Relaxed surfaces of LaYO3 (Pnma)

Miller indices refer to the conventional cell with roughly a = 6.1 Å, b = 8.5 Å, c = 5.9 Å. A slab's termination, or an adsorbate's site, needn't be the most stable one. Unless it was free, the lattice is the bulk crystal's, which may come from another functional.

A (010) slab (16 La, 48 O and 16 Y atoms), relaxed in r2SCAN:
80
Lattice="8.4679 0 0 0.2895 8.463 0 0 0 32.6921" pbc="T T F"
O 3.022 6.13 7.8
O 5.813 6.407 7.894
La 4.279 8.059 8.024
La 4.438 4.462 8.133
O 4.459 1.878 8.823
O 2.048 0.101 9.197
O 5.886 4.258 9.837
Y 2.146 6.429 9.84
O 0.217 5.537 9.9
Y 6.738 6.358 9.898
Y 2.279 2.086 10.006
Y 6.441 2.157 10.071
O 2.947 4.245 10.121
O 4.44 6.843 10.444
O 6.63 0.021 10.634
O 0.143 2.35 10.555
La 4.539 4.611 11.917
O 2.561 1.358 12
La 0.347 4.434 11.976
La 4.557 0.024 12.123
O 5.611 2.407 12.055
O 1.603 6.728 12.07
La 0.128 0.317 12.175
O 6.784 5.641 12.169
O 2.617 4.25 13.374
O 8.516 2.525 13.542
O 6.82 0 13.726
O 4.453 6.806 13.685
Y 2.195 2.197 14.144
Y 6.397 2.158 14.228
Y 2.31 6.315 14.177
Y 6.556 6.322 14.286
O 1.593 0.033 14.645
O 4.275 1.669 14.776
O 0.204 5.902 14.857
O 6.083 4.244 14.961
La 8.617 8.214 16.232
O 1.912 2.961 16.271
O 3.117 6.058 16.334
La 4.224 8.34 16.284
O 7.206 1.826 16.359
La 8.313 4.108 16.408
O 6.291 7.193 16.421
La 4.239 3.983 16.46
O 1.704 0.012 17.731
O 4.293 1.671 17.835
O 8.654 5.901 17.916
O 5.971 4.264 18.047
Y 2.177 2.09 18.406
Y 6.399 2.083 18.516
Y 2.308 6.389 18.464
Y 6.574 6.428 18.548
O 8.543 2.574 19.008
O 2.73 4.232 18.966
O 4.427 6.757 19.15
O 6.706 0.018 19.318
O 2.405 1.409 20.523
La 4.507 4.548 20.517
O 5.693 2.497 20.622
La 0.468 4.255 20.569
O 1.522 6.638 20.637
La 4.436 0.203 20.716
O 6.939 5.59 20.692
La 0.16 0.38 20.775
O 2.541 4.253 22.058
O 4.522 6.582 22.137
O 8.53 2.611 22.248
O 7.037 0.013 22.571
Y 2.352 6.388 22.621
Y 6.658 6.317 22.686
O 4.306 1.305 22.792
Y 2.36 2.127 22.794
O 1.507 0.027 22.856
Y 6.236 2.197 22.852
O 6.427 4.332 23.495
O 0.37 6.11 23.87
La 0.059 0.23 24.559
La 8.368 3.827 24.668
O 1.435 2.176 24.798
O 7.112 1.899 24.892
